Relaxed structures from a DFT study of a Si dangling bond (backed by three Si) near the interface of HfO2 on Si(001)

They can include metastable forms and reference structures, such as a clean host or a free molecule. Learned potentials proposed many of the starting structures, and made any amorphous part.

A reaction's end (H4Hf39O90Si104), relaxed in r2SCAN:
237
Lattice="10.8885 0 0 0 10.8885 0 -0.3885 -0.5417 31.6355" pbc="T T T"
O 1.351 9.367 0.154
O 1.205 4.161 0.269
Si 7.653 8.391 0.382
Si 0.171 10.486 0.395
Si 5.376 10.72 0.429
Si 2.414 3.08 0.541
Si 10.877 5.197 0.644
Si 7.461 3.188 0.73
Si 5.842 4.98 0.719
Si 2.409 8.231 0.682
Si 1.244 1.323 1.673
Si 9.34 9.486 1.693
Si 6.551 1.348 1.841
Si 9.317 4.036 1.923
Si 3.987 4.115 1.922
Si 6.708 6.804 1.891
Si 3.943 9.512 1.876
Si 1.151 6.759 1.959
Si 8.03 -0.006 3.108
Si 10.741 2.616 3.143
Si 2.565 0.029 3.17
Si 5.299 8.137 3.224
Si 10.645 8.164 3.198
Si 5.234 2.671 3.279
Si 2.6 5.457 3.264
Si 8.066 5.484 3.291
Si 9.37 1.318 4.54
Si 1.206 4.031 4.526
Si 1.173 9.538 4.516
Si 6.682 9.53 4.524
Si 3.889 1.33 4.623
Si 6.643 4.078 4.57
Si 3.927 6.82 4.618
Si 9.398 6.818 4.651
Si 5.308 -0.025 5.915
Si 10.717 -0.02 5.921
Si 2.542 2.713 5.949
Si 8.021 2.706 5.904
Si 5.285 5.434 5.948
Si 10.775 5.415 5.926
Si 2.538 8.188 5.915
Si 8.005 8.185 5.942
Si 6.657 1.349 7.285
Si 1.18 1.35 7.287
Si 3.918 4.074 7.31
Si 9.384 4.069 7.267
Si 1.222 6.795 7.3
Si 6.649 6.814 7.287
Si 3.927 9.521 7.274
Si 9.369 9.523 7.313
Si 2.57 0.002 8.619
Si 10.73 2.721 8.647
Si 8.03 5.449 8.612
Si 5.274 8.156 8.643
Si 8.007 -0.005 8.672
Si 5.294 2.708 8.655
Si 2.577 5.445 8.681
Si 10.732 8.151 8.657
Si 3.904 1.351 10.009
Si 9.379 1.371 10.014
Si 1.198 4.072 10.028
Si 6.673 4.105 9.975
Si 3.954 6.799 10.039
Si 9.374 6.781 10.017
Si 1.231 9.526 9.987
Si 6.619 9.515 10.019
Si -0.112 0.017 11.34
Si 8.032 2.772 11.343
Si 5.243 -0.011 11.376
Si 2.566 2.719 11.393
Si 5.322 5.42 11.383
Si 10.74 5.436 11.399
Si 7.973 8.118 11.356
Si 2.584 8.18 11.364
Si 6.595 1.452 12.626
Si 9.379 9.517 12.597
Si 3.95 4.071 12.748
Si 1.261 6.795 12.719
Si 1.217 1.364 12.781
Si 9.383 4.086 12.787
Si 6.652 6.758 12.796
Si 3.901 9.514 12.79
Si 8.009 0.075 13.807
Si -0.151 8.178 13.966
Si 5.288 2.719 14.141
Si 2.671 5.485 14.117
Si 5.247 8.107 14.131
Si 2.555 0.011 14.178
Si -0.115 2.753 14.162
Si 8.01 5.386 14.199
Si 6.7 9.622 15.143
Si 9.255 1.348 15.307
Si 9.47 6.817 15.392
Si 1.168 9.448 15.426
Si 1.362 4.103 15.502
Si 3.978 1.32 15.572
Si 6.606 4.052 15.614
Si 3.931 6.811 15.654
Si 8.113 8.372 16.438
Si 10.352 -0.266 16.547
Si 0.194 5.725 16.713
Si 5.576 0 16.752
Si 7.696 2.321 16.793
Si 2.932 2.973 16.908
Si 2.415 8.146 16.944
Si 5.145 5.244 17.099
H 1.28 6.942 17.087
O 9.196 9.501 17.191
O 6.653 1.13 17.323
O 6.989 7.659 17.326
O 4.036 4.049 17.562
O 10.59 0.444 18.017
H 8.393 2.856 17.988
O 5.054 9.897 17.968
O -0.151 5.26 18.195
O 2.354 2.344 18.304
O 5.743 5.767 18.537
Hf 5.982 7.992 19.046
Hf 9.234 10.223 19.299
O 7.728 8.967 19.408
Hf 0.984 1.398 19.466
O 3.913 7.843 19.594
O 1.638 10.304 19.557
Hf 3.637 9.946 19.651
O 10.544 2.814 19.816
O 8.551 6.132 19.844
O 8.069 0.874 19.879
O 4.304 1.025 19.921
O 5.955 2.995 20.017
Hf 10.061 4.824 20.021
Hf 3.929 3.137 20.207
O 10.116 8.725 20.289
Hf 6.802 4.942 20.444
O 2.469 4.533 20.487
O 5.464 9.693 20.596
O 8.471 3.753 20.69
O 10.467 0.36 20.786
Hf 6.221 0.851 20.758
O 6.512 7.127 20.767
O 2.074 1.952 21.076
O 4.8 5.04 21.053
Hf 3.319 6.589 21.139
Hf 8.386 7.843 21.175
Hf 9.186 1.971 21.398
Hf 0.848 9.562 21.471
O 0.345 5.261 21.551
O 1.506 7.625 21.579
O 2.94 10.037 21.609
O 7.6 9.877 21.881
O 7.276 1.906 22.176
O 4.049 2.849 22.241
Hf 1.653 3.787 22.29
O 4.4 7.636 22.341
O 9.131 6.321 22.406
O 6.883 4.931 22.496
O 5.226 0.426 22.633
O -0.24 2.809 22.566
Hf 3.186 0.832 22.728
Hf 5.682 9.079 22.737
O 10.156 8.716 22.835
O 3.025 5.406 22.937
Hf 0.151 6.751 23.002
Hf 5.007 4.507 23.226
O 1.063 -0.27 23.259
O 7.413 7.949 23.251
O 9.212 0.754 23.386
O 2.033 2.231 23.68
Hf 8.602 9.742 23.716
Hf 7.825 5.995 24.014
Hf 0.203 1.462 24.089
Hf 6.764 1.472 24.089
O 0.855 5.026 24.063
O 1.627 7.714 24.345
O 5.992 3.24 24.412
O 6.663 10.341 24.434
O 3.294 -0.281 24.482
O 5.717 5.978 24.516
O 9.925 6.646 24.836
O 4.965 8.572 24.751
Hf 2.612 5.976 24.95
O 3.657 4.221 25.096
O 8.542 4.408 25.205
Hf 1.654 9.562 25.265
O 0.246 2.845 25.541
O 5.107 1.323 25.574
O 8.865 9.605 25.701
O 0.723 0.384 25.796
O 7.988 1.502 25.753
Hf 10.509 4.789 25.766
O 7.645 7.027 25.844
Hf 4.783 10.259 25.885
Hf 5.669 7.241 26.099
Hf 4.375 2.977 26.413
O 1.404 5.643 26.545
O 3.653 6.819 26.491
Hf 9.404 7.759 26.571
O 0.347 8.69 26.736
Hf 7.788 3.28 26.835
O 3.055 9.474 26.785
O 5.929 4.181 26.894
O 6.23 9.192 27.046
Hf 8.006 -0.141 27.302
O 2.502 2.684 27.347
Hf 0.475 1.815 27.362
O 9.765 3.368 27.353
O 9.887 5.979 27.508
O 4.492 0.322 27.933
O 9.816 0.484 27.862
O 7.089 1.694 28.003
Hf 2.319 6.656 28.116
O 6.114 6.728 28.117
O 8.891 8.887 28.214
O 1.432 0.21 28.55
O 7.821 4.317 28.736
O 3.666 5.285 28.686
Hf -0.072 9.711 28.689
O 4.729 2.947 28.767
Hf 3.125 9.921 28.801
Hf 5.851 4.883 28.878
Hf 10.076 4.613 29.018
O 1.645 8.453 29
O 0.521 2.965 29.093
O 6.941 -0.443 29.184
Hf 2.496 3.615 29.158
O 1.189 5.358 29.181
Hf 6.378 8.478 29.177
Hf 5.633 1.161 29.273
O 4.398 8.458 29.259
O 7.505 7.364 30.493
O 10.21 10.237 30.515
O 4.442 -0.018 30.654
O 2.781 2.427 30.741
O 5.372 4.87 30.798
H 7.282 2.306 30.887
O 9.77 5.117 30.912
H 2.672 7.009 31.164
O 6.106 9.03 31.584

A reaction's end (H4Hf39O90Si104), relaxed in r2SCAN:
237
Lattice="10.8885 0 0 0 10.8885 0 -0.3885 -0.5417 31.6355" pbc="T T T"
O 1.341 9.346 0.152
O 1.203 4.144 0.266
Si 7.649 8.378 0.374
Si 0.171 10.475 0.393
Si 5.372 10.709 0.421
Si 2.416 3.068 0.532
Si 10.879 5.184 0.643
Si 7.457 3.175 0.726
Si 5.839 4.969 0.714
Si 2.404 8.215 0.678
Si 1.246 1.309 1.669
Si 9.337 9.472 1.685
Si 6.548 1.333 1.834
Si 9.315 4.021 1.917
Si 3.986 4.101 1.918
Si 6.707 6.79 1.887
Si 3.94 9.496 1.87
Si 1.151 6.742 1.96
Si 8.025 -0.024 3.102
Si 10.738 2.598 3.137
Si 2.562 0.011 3.166
Si 5.293 8.12 3.219
Si 10.639 8.147 3.193
Si 5.229 2.654 3.274
Si 2.598 5.438 3.263
Si 8.062 5.467 3.287
Si 9.366 1.298 4.534
Si 1.202 4.011 4.522
Si 1.168 9.518 4.512
Si 6.677 9.511 4.519
Si 3.886 1.311 4.619
Si 6.639 4.059 4.566
Si 3.923 6.801 4.615
Si 9.394 6.799 4.647
Si 5.302 -0.046 5.911
Si 10.71 -0.042 5.917
Si 2.537 2.691 5.945
Si 8.016 2.684 5.899
Si 5.28 5.412 5.945
Si 10.77 5.394 5.921
Si 2.53 8.164 5.913
Si 7.998 8.164 5.938
Si 1.173 1.327 7.283
Si 6.651 1.326 7.282
Si 9.379 4.047 7.26
Si 3.912 4.05 7.307
Si 1.214 6.77 7.3
Si 6.644 6.791 7.283
Si 3.921 9.497 7.267
Si 9.362 9.5 7.309
Si 2.561 -0.027 8.613
Si 10.722 2.698 8.641
Si 8.024 5.424 8.607
Si 5.265 8.132 8.637
Si 8 -0.03 8.669
Si 5.287 2.683 8.652
Si 2.568 5.416 8.681
Si 10.721 8.125 8.656
Si 3.896 1.319 10.002
Si 9.372 1.348 10.009
Si 1.189 4.042 10.03
Si 6.669 4.079 9.97
Si 3.945 6.774 10.034
Si 9.363 6.752 10.017
Si 1.223 9.498 9.982
Si 6.61 9.487 10.015
Si -0.121 -0.011 11.333
Si 8.026 2.747 11.341
Si 5.235 -0.039 11.375
Si 2.552 2.674 11.39
Si 5.315 5.394 11.373
Si 10.73 5.407 11.4
Si 2.571 8.148 11.362
Si 7.954 8.085 11.355
Si 6.59 1.425 12.622
Si 9.363 9.492 12.581
Si 3.946 4.03 12.722
Si 1.249 6.768 12.722
Si 1.203 1.321 12.79
Si 9.373 4.056 12.79
Si 6.633 6.726 12.804
Si 3.891 9.483 12.786
Si 7.995 0.042 13.805
Si 10.697 8.146 13.955
Si 5.279 2.693 14.131
Si 2.655 5.411 14.092
Si 5.227 8.081 14.139
Si 2.551 -0.033 14.19
Si -0.118 2.723 14.166
Si 8.005 5.367 14.203
Si 6.691 9.591 15.149
Si 9.247 1.317 15.299
Si 9.477 6.764 15.409
Si 1.127 9.417 15.428
Si 1.32 4.089 15.515
Si 3.971 1.301 15.564
Si 6.603 4.02 15.606
Si 3.93 6.722 15.638
Si 8.121 8.34 16.431
Si 10.334 10.599 16.555
Si 5.561 -0.018 16.748
Si 0.346 5.864 16.717
Si 1.991 7.617 16.659
Si 7.691 2.289 16.787
Si 2.919 2.96 16.89
Si 5.151 5.202 17.104
O 9.186 9.483 17.197
O 6.645 1.103 17.327
O 6.985 7.647 17.325
O 4.038 4.016 17.57
O 10.592 0.427 18.017
H 8.391 2.834 17.976
O 5.009 9.888 17.959
H 2.171 8.049 18.063
O -0.009 5.415 18.227
O 2.356 2.321 18.286
O 5.74 5.756 18.531
Hf 5.978 8 19.03
Hf 9.23 10.232 19.304
O 7.719 8.984 19.401
Hf 0.997 1.398 19.459
O 1.674 10.294 19.537
O 3.911 7.889 19.573
Hf 3.679 10 19.7
O 10.577 2.84 19.781
O 8.58 6.152 19.841
O 8.087 0.9 19.877
O 4.332 1.062 19.925
O 5.977 3.015 20.024
Hf 10.117 4.861 19.969
Hf 3.943 3.17 20.198
O 10.117 8.745 20.3
Hf 6.832 4.957 20.438
O 2.483 4.559 20.479
O 5.491 9.727 20.617
O 8.506 3.778 20.653
O 6.52 7.13 20.742
O 10.488 0.379 20.78
Hf 6.25 0.897 20.767
O 4.818 5.061 21.047
O 2.089 1.97 21.066
Hf 3.34 6.619 21.132
Hf 8.386 7.852 21.167
Hf 9.212 2.011 21.378
O 0.352 5.282 21.542
Hf 0.862 9.583 21.474
O 1.525 7.649 21.574
O 2.955 10.072 21.631
O 7.629 9.903 21.88
O 7.312 1.944 22.177
O 4.051 2.883 22.234
Hf 1.667 3.813 22.281
O 4.424 7.671 22.325
O 9.144 6.355 22.411
O 6.905 4.949 22.488
O 5.248 0.473 22.639
O -0.22 2.83 22.555
Hf 3.203 0.872 22.74
Hf 5.703 9.117 22.748
O 10.191 8.743 22.848
O 3.04 5.438 22.929
Hf 0.167 6.772 22.997
Hf 5.023 4.533 23.217
O 7.422 7.969 23.24
O 1.079 -0.24 23.259
O 9.226 0.777 23.395
O 2.045 2.264 23.679
Hf 8.627 9.762 23.712
Hf 7.843 6.015 24.012
Hf 0.215 1.486 24.086
Hf 6.793 1.494 24.09
O 0.871 5.047 24.057
O 1.646 7.736 24.341
O 5.997 3.254 24.396
O 6.681 10.361 24.428
O 3.31 -0.245 24.489
O 5.734 5.999 24.509
O 4.975 8.596 24.749
O 9.943 6.663 24.835
Hf 2.626 5.998 24.946
O 3.674 4.245 25.088
O 8.555 4.426 25.209
Hf 1.668 9.584 25.263
O 0.259 2.867 25.539
O 5.138 1.344 25.588
O 8.873 9.623 25.702
O 0.735 0.407 25.793
O 8.004 1.52 25.761
Hf 10.525 4.811 25.765
O 7.66 7.051 25.837
Hf 4.795 10.281 25.89
Hf 5.684 7.262 26.093
Hf 4.391 3 26.406
O 1.42 5.666 26.544
O 3.67 6.838 26.486
Hf 9.419 7.778 26.568
O 0.359 8.714 26.729
Hf 7.808 3.294 26.843
O 3.066 9.494 26.783
O 5.949 4.193 26.892
O 6.241 9.205 27.046
Hf 8.021 -0.128 27.307
O 2.518 2.7 27.342
Hf 0.49 1.832 27.359
O 9.785 3.388 27.355
O 9.902 5.998 27.508
O 4.506 0.331 27.937
O 9.831 0.502 27.863
O 7.107 1.706 28.015
Hf 2.345 6.674 28.116
O 6.129 6.738 28.108
O 8.907 8.904 28.213
O 1.446 0.226 28.549
O 7.837 4.33 28.739
O 3.686 5.295 28.677
Hf -0.058 9.726 28.686
O 4.745 2.957 28.763
Hf 3.136 9.936 28.804
Hf 5.868 4.895 28.877
Hf 10.1 4.632 29.017
O 1.654 8.469 28.997
O 0.541 2.982 29.091
O 6.948 -0.438 29.188
Hf 2.517 3.626 29.155
O 1.211 5.374 29.18
O 4.394 8.449 29.241
Hf 6.377 8.484 29.174
Hf 5.647 1.171 29.276
O 7.5 7.355 30.483
O 10.22 10.241 30.513
O 4.44 -0.029 30.645
O 2.79 2.428 30.735
O 5.372 4.866 30.794
H 7.278 2.294 30.882
O 9.78 5.119 30.913
H 2.667 6.994 31.158
O 6.1 9.018 31.573

A reaction's end (H4Hf39O90Si104), relaxed in HSE06:
237
Lattice="10.8885 0 0 0 10.8885 0 -0.3885 -0.5417 31.6355" pbc="T T T"
O 1.34 9.354 0.186
O 1.189 4.139 0.307
Si 7.641 8.393 0.4
Si 0.17 10.482 0.408
Si 5.375 10.723 0.448
Si 2.408 3.073 0.559
Si 5.838 4.971 0.739
Si 10.873 5.188 0.663
Si 2.399 8.226 0.714
Si 7.452 3.182 0.772
Si 1.238 1.315 1.692
Si 9.333 9.483 1.704
Si 6.543 1.339 1.872
Si 9.31 4.033 1.945
Si 3.981 4.106 1.939
Si 6.698 6.8 1.905
Si 3.936 9.511 1.894
Si 1.142 6.747 1.981
Si 8.023 -0.019 3.125
Si 2.554 0.02 3.188
Si 10.731 2.604 3.156
Si 5.286 8.127 3.238
Si 10.63 8.153 3.209
Si 5.219 2.66 3.297
Si 2.591 5.443 3.28
Si 8.052 5.478 3.305
Si 1.196 4.016 4.537
Si 1.159 9.523 4.525
Si 6.671 9.516 4.535
Si 3.876 1.318 4.639
Si 9.36 1.305 4.551
Si 6.631 4.067 4.579
Si 3.915 6.807 4.63
Si 9.384 6.808 4.664
Si 5.294 -0.042 5.922
Si 10.703 -0.038 5.929
Si 8.006 2.689 5.909
Si 10.761 5.399 5.93
Si 2.519 8.169 5.923
Si 2.526 2.697 5.96
Si 5.271 5.417 5.956
Si 7.989 8.17 5.952
Si 1.164 1.331 7.291
Si 6.642 1.331 7.288
Si 3.903 4.055 7.315
Si 9.37 4.051 7.266
Si 1.204 6.773 7.307
Si 6.634 6.795 7.291
Si 3.911 9.501 7.273
Si 9.353 9.505 7.318
Si 2.551 -0.024 8.616
Si 10.71 2.7 8.644
Si 8.014 5.426 8.609
Si 5.253 8.134 8.641
Si 7.989 -0.025 8.673
Si 5.276 2.685 8.655
Si 2.557 5.419 8.685
Si 10.711 8.127 8.66
Si 3.886 1.32 10.002
Si 9.361 1.351 10.01
Si 1.177 4.043 10.028
Si 6.658 4.082 9.969
Si 3.933 6.777 10.034
Si 9.352 6.753 10.017
Si 1.212 9.501 9.982
Si 6.598 9.49 10.014
Si -0.133 -0.01 11.329
Si 8.015 2.75 11.337
Si 7.941 8.086 11.348
Si 5.223 -0.038 11.372
Si 2.539 2.673 11.383
Si 5.303 5.395 11.368
Si 10.718 5.407 11.396
Si 2.559 8.15 11.358
Si 6.579 1.426 12.613
Si 9.349 9.491 12.572
Si 3.933 4.029 12.709
Si 1.238 6.768 12.713
Si 1.191 1.321 12.781
Si 9.362 4.057 12.784
Si 6.622 6.727 12.794
Si 3.878 9.483 12.779
Si 7.982 0.04 13.792
Si 10.683 8.145 13.941
Si 5.266 2.693 14.114
Si 2.641 5.408 14.076
Si 5.215 8.08 14.126
Si 2.537 -0.034 14.179
Si -0.13 2.722 14.154
Si 7.992 5.369 14.191
Si 6.675 9.591 15.137
Si 9.238 1.313 15.283
Si 9.463 6.767 15.395
Si 1.111 9.413 15.411
Si 3.959 1.303 15.544
Si 1.307 4.09 15.496
Si 6.587 4.022 15.584
Si 3.917 6.714 15.614
Si 8.109 8.345 16.419
Si 10.321 10.595 16.547
Si 1.978 7.608 16.63
Si 5.545 -0.015 16.732
Si 0.329 5.86 16.698
Si 7.675 2.289 16.754
Si 2.907 2.96 16.869
Si 5.136 5.2 17.087
O 9.172 9.485 17.188
O 6.63 1.109 17.294
O 6.976 7.664 17.32
O 4.024 4.016 17.54
H 8.372 2.83 17.945
O 10.587 0.414 18.009
H 2.177 8.036 18.031
O 4.996 9.906 17.954
O -0.033 5.412 18.205
O 2.337 2.313 18.255
O 5.724 5.756 18.511
Hf 5.974 8 19.026
Hf 9.225 10.229 19.299
Hf 0.996 1.397 19.447
O 7.719 8.975 19.407
O 1.675 10.3 19.535
O 3.908 7.899 19.572
Hf 3.68 10.007 19.704
O 10.573 2.836 19.779
O 8.082 0.89 19.886
O 4.329 1.069 19.943
O 8.58 6.144 19.856
O 5.97 3.013 20.049
Hf 10.115 4.855 19.956
Hf 3.941 3.175 20.221
O 10.107 8.751 20.307
O 2.485 4.569 20.489
Hf 6.831 4.955 20.452
O 8.507 3.774 20.647
O 5.491 9.734 20.617
O 6.518 7.119 20.729
O 10.488 0.38 20.767
Hf 6.245 0.899 20.78
O 2.089 1.985 21.053
O 4.816 5.063 21.056
Hf 3.339 6.624 21.136
Hf 8.377 7.848 21.167
Hf 9.212 2.009 21.373
O 0.341 5.28 21.538
Hf 0.855 9.584 21.471
O 1.519 7.65 21.576
O 2.944 10.079 21.627
O 7.619 9.893 21.891
O 7.319 1.932 22.192
O 4.038 2.891 22.245
Hf 1.659 3.818 22.282
O 4.423 7.677 22.323
O 9.14 6.363 22.423
O 6.901 4.945 22.498
O 5.24 0.476 22.645
O -0.223 2.825 22.553
Hf 3.192 0.871 22.739
Hf 5.7 9.119 22.756
O 3.038 5.449 22.932
O 10.191 8.745 22.852
Hf 0.16 6.774 22.998
Hf 5.015 4.541 23.225
O 7.417 7.966 23.241
O 1.084 -0.235 23.257
O 9.239 0.764 23.396
O 2.037 2.265 23.671
Hf 8.62 9.759 23.714
Hf 7.842 6.014 24.023
Hf 0.212 1.486 24.085
Hf 6.775 1.494 24.101
O 0.869 5.053 24.059
O 1.637 7.738 24.346
O 5.963 3.246 24.406
O 6.677 10.362 24.425
O 3.312 -0.249 24.489
O 5.743 5.996 24.519
O 9.939 6.656 24.841
O 4.981 8.591 24.759
Hf 2.617 6.004 24.948
O 3.67 4.259 25.086
O 8.553 4.423 25.225
Hf 1.666 9.589 25.261
O 0.254 2.864 25.542
O 5.134 1.335 25.606
O 8.863 9.615 25.705
O 0.74 0.411 25.789
O 7.989 1.518 25.767
Hf 10.523 4.808 25.771
O 7.662 7.049 25.844
Hf 4.793 10.273 25.895
Hf 5.687 7.257 26.106
Hf 4.395 3.008 26.395
O 1.42 5.667 26.547
O 3.667 6.835 26.49
Hf 9.424 7.777 26.569
O 0.353 8.726 26.726
O 3.064 9.497 26.781
Hf 7.816 3.288 26.865
O 5.954 4.176 26.91
O 6.233 9.191 27.053
Hf 8.03 -0.135 27.317
O 2.53 2.698 27.345
Hf 0.5 1.83 27.359
O 9.796 3.392 27.362
O 9.91 5.996 27.514
O 4.517 0.31 27.949
O 9.841 0.498 27.863
O 7.128 1.696 28.035
Hf 2.349 6.659 28.12
O 6.123 6.728 28.123
O 8.92 8.906 28.213
O 1.45 0.22 28.55
O 7.84 4.324 28.746
O 3.692 5.279 28.682
Hf -0.054 9.726 28.691
O 4.75 2.941 28.779
Hf 3.135 9.929 28.796
Hf 5.866 4.879 28.895
Hf 10.112 4.629 29.026
O 1.657 8.458 28.986
O 0.551 2.979 29.087
O 6.953 -0.453 29.185
Hf 2.525 3.614 29.164
O 1.223 5.361 29.186
Hf 6.369 8.478 29.183
Hf 5.657 1.156 29.281
O 4.392 8.454 29.259
O 7.486 7.373 30.51
O 10.236 10.239 30.525
O 4.465 -0.013 30.669
O 2.774 2.439 30.762
O 5.382 4.843 30.814
H 7.279 2.298 30.931
O 9.793 5.11 30.921
H 2.664 7.007 31.196
O 6.099 9.032 31.612

A reaction's end (H4Hf39O90Si104), relaxed in HSE06:
237
Lattice="10.8885 0 0 0 10.8885 0 -0.3885 -0.5417 31.6355" pbc="T T T"
O 1.359 9.376 0.183
O 1.199 4.156 0.307
Si 7.653 8.407 0.406
Si 0.177 10.492 0.406
Si 5.392 10.738 0.458
Si 2.412 3.085 0.565
Si 5.848 4.982 0.741
Si 10.877 5.201 0.66
Si 2.412 8.243 0.714
Si 7.463 3.196 0.775
Si 1.242 1.329 1.693
Si 9.346 9.497 1.71
Si 6.556 1.357 1.88
Si 9.319 4.049 1.949
Si 3.989 4.12 1.94
Si 6.707 6.814 1.906
Si 3.948 9.528 1.898
Si 1.149 6.764 1.976
Si 8.037 0 3.129
Si 2.564 0.038 3.188
Si 10.741 2.623 3.16
Si 5.298 8.145 3.24
Si 10.643 8.17 3.212
Si 5.23 2.679 3.301
Si 2.601 5.463 3.278
Si 8.063 5.496 3.307
Si 1.208 4.037 4.537
Si 1.172 9.543 4.526
Si 6.684 9.535 4.537
Si 3.885 1.338 4.64
Si 9.372 1.326 4.556
Si 6.642 4.087 4.582
Si 3.925 6.827 4.629
Si 9.396 6.827 4.666
Si 5.306 -0.021 5.923
Si 10.717 -0.016 5.93
Si 8.018 2.712 5.911
Si 10.773 5.42 5.932
Si 2.534 8.193 5.923
Si 2.539 2.72 5.961
Si 5.283 5.44 5.956
Si 8.003 8.192 5.954
Si 1.177 1.354 7.292
Si 6.654 1.354 7.289
Si 3.916 4.08 7.316
Si 9.382 4.074 7.27
Si 1.219 6.799 7.304
Si 6.646 6.819 7.292
Si 3.925 9.525 7.277
Si 9.367 9.528 7.319
Si 2.567 0.005 8.619
Si 10.725 2.724 8.647
Si 8.027 5.452 8.611
Si 5.27 8.16 8.644
Si 8.003 0 8.673
Si 5.29 2.711 8.655
Si 2.573 5.449 8.682
Si 10.729 8.154 8.658
Si 3.9 1.352 10.006
Si 9.374 1.375 10.011
Si 1.193 4.074 10.023
Si 6.669 4.108 9.971
Si 3.95 6.803 10.036
Si 9.37 6.782 10.013
Si 1.227 9.529 9.983
Si 6.615 9.518 10.015
Si -0.117 0.018 11.332
Si 8.027 2.775 11.336
Si 7.967 8.118 11.346
Si 5.237 -0.01 11.37
Si 2.559 2.719 11.384
Si 5.317 5.421 11.374
Si 10.734 5.436 11.391
Si 2.578 8.182 11.356
Si 6.59 1.454 12.614
Si 9.372 9.517 12.584
Si 3.943 4.071 12.732
Si 1.255 6.795 12.706
Si 1.21 1.364 12.77
Si 9.378 4.086 12.777
Si 6.646 6.76 12.784
Si 3.894 9.515 12.78
Si 8.002 0.073 13.791
Si -0.159 8.175 13.947
Si 5.28 2.72 14.121
Si -0.122 2.751 14.147
Si 2.662 5.482 14.097
Si 5.239 8.105 14.115
Si 2.545 0.009 14.164
Si 8.003 5.387 14.182
Si 6.689 9.622 15.127
Si 9.25 1.342 15.288
Si 9.46 6.819 15.373
Si 1.159 9.44 15.407
Si 3.97 1.323 15.547
Si 1.354 4.103 15.481
Si 6.595 4.054 15.589
Si 3.922 6.804 15.63
Si 8.106 8.377 16.421
Si 10.344 -0.273 16.534
Si 5.562 0.003 16.732
Si 0.186 5.726 16.691
Si 7.684 2.318 16.756
Si 2.925 2.974 16.885
Si 2.41 8.138 16.924
H 1.266 6.929 17.044
Si 5.137 5.244 17.077
O 9.188 9.5 17.177
O 6.639 1.135 17.287
O 6.984 7.676 17.316
O 4.028 4.05 17.526
O 10.59 0.43 18.004
H 8.378 2.851 17.953
O 5.035 9.914 17.953
O -0.165 5.267 18.171
O 2.346 2.338 18.273
O 5.735 5.767 18.513
Hf 5.982 7.989 19.038
Hf 9.233 10.219 19.29
Hf 0.988 1.395 19.45
O 7.732 8.956 19.409
O 1.644 10.308 19.548
O 3.915 7.853 19.589
Hf 3.644 9.953 19.653
O 10.544 2.808 19.803
O 8.068 0.863 19.884
O 4.304 1.031 19.936
O 8.558 6.122 19.854
O 5.952 2.992 20.037
Hf 10.066 4.815 20.002
Hf 3.929 3.142 20.222
O 10.111 8.73 20.29
O 2.474 4.542 20.492
Hf 6.806 4.938 20.453
O 5.469 9.698 20.589
O 8.477 3.748 20.679
O 6.515 7.114 20.749
O 10.472 0.36 20.767
Hf 6.221 0.853 20.766
O 2.077 1.965 21.06
O 4.802 5.04 21.056
Hf 3.323 6.594 21.137
Hf 8.382 7.837 21.171
Hf 9.19 1.967 21.388
O 0.337 5.256 21.543
Hf 0.845 9.561 21.463
O 1.503 7.624 21.576
O 2.933 10.042 21.602
O 7.595 9.866 21.886
O 7.288 1.893 22.185
O 4.037 2.858 22.246
Hf 1.649 3.79 22.286
O 4.404 7.641 22.334
O 9.129 6.328 22.415
O 6.883 4.926 22.501
O 5.222 0.43 22.633
O -0.237 2.802 22.557
Hf 3.18 0.831 22.722
Hf 5.684 9.081 22.741
O 10.16 8.716 22.833
O 3.026 5.415 22.935
Hf 0.147 6.751 22.998
Hf 5.003 4.514 23.228
O 7.411 7.945 23.248
O 1.071 -0.268 23.253
O 9.229 0.74 23.382
O 2.028 2.229 23.667
Hf 8.6 9.737 23.712
Hf 7.827 5.993 24.02
Hf 0.204 1.46 24.083
Hf 6.75 1.471 24.095
O 0.857 5.03 24.06
O 1.621 7.713 24.344
O 5.96 3.23 24.416
O 6.663 10.34 24.425
O 3.301 -0.286 24.478
O 5.728 5.973 24.522
O 9.925 6.636 24.838
O 4.974 8.565 24.756
Hf 2.606 5.98 24.946
O 3.657 4.233 25.09
O 8.543 4.403 25.216
Hf 1.656 9.565 25.256
O 0.244 2.84 25.538
O 5.109 1.314 25.589
O 8.858 9.595 25.699
O 0.731 0.387 25.787
O 7.975 1.498 25.755
Hf 10.509 4.784 25.767
O 7.649 7.024 25.848
Hf 4.786 10.25 25.884
Hf 5.675 7.235 26.107
Hf 4.382 2.984 26.398
O 1.406 5.641 26.542
O 3.652 6.814 26.49
Hf 9.412 7.755 26.567
O 0.344 8.7 26.728
O 3.058 9.474 26.776
Hf 7.8 3.272 26.853
O 5.938 4.163 26.907
O 6.226 9.176 27.048
Hf 8.019 -0.148 27.306
O 2.516 2.679 27.346
Hf 0.489 1.811 27.356
O 9.779 3.37 27.355
O 9.898 5.975 27.51
O 4.506 0.3 27.942
O 9.831 0.477 27.858
O 7.115 1.684 28.02
Hf 2.324 6.635 28.112
O 6.109 6.718 28.129
O 8.907 8.887 28.21
O 1.44 0.2 28.546
O 7.827 4.31 28.738
O 3.674 5.267 28.687
Hf -0.065 9.708 28.689
O 4.738 2.93 28.777
Hf 3.127 9.909 28.783
Hf 5.852 4.866 28.891
Hf 10.09 4.608 29.022
O 1.653 8.438 28.982
O 0.534 2.958 29.085
O 6.952 -0.458 29.176
Hf 2.507 3.599 29.164
O 1.203 5.341 29.182
Hf 6.378 8.471 29.181
Hf 5.646 1.144 29.274
O 4.406 8.472 29.282
O 7.498 7.384 30.518
O 10.231 10.231 30.522
O 4.483 0.008 30.684
O 2.77 2.436 30.765
O 5.387 4.845 30.813
H 7.29 2.309 30.936
O 9.787 5.105 30.917
H 2.675 7.021 31.198
O 6.115 9.048 31.625
